Relaxed crystal structures

FeAl3Si2 (Pbcn), relaxed in PBEsol:
{"group": "Pbcn", "cell": {"a": 6.005, "b": 6.007, "c": 9.426}, "sites": [["Fe", "4c", 0, 0.0145, 0.25], ["Al", "4a", 0, 0, 0], ["Al", "8d", 0.1373, 0.3706, 0.1341], ["Si", "8d", 0.1655, 0.324, 0.8437]]}
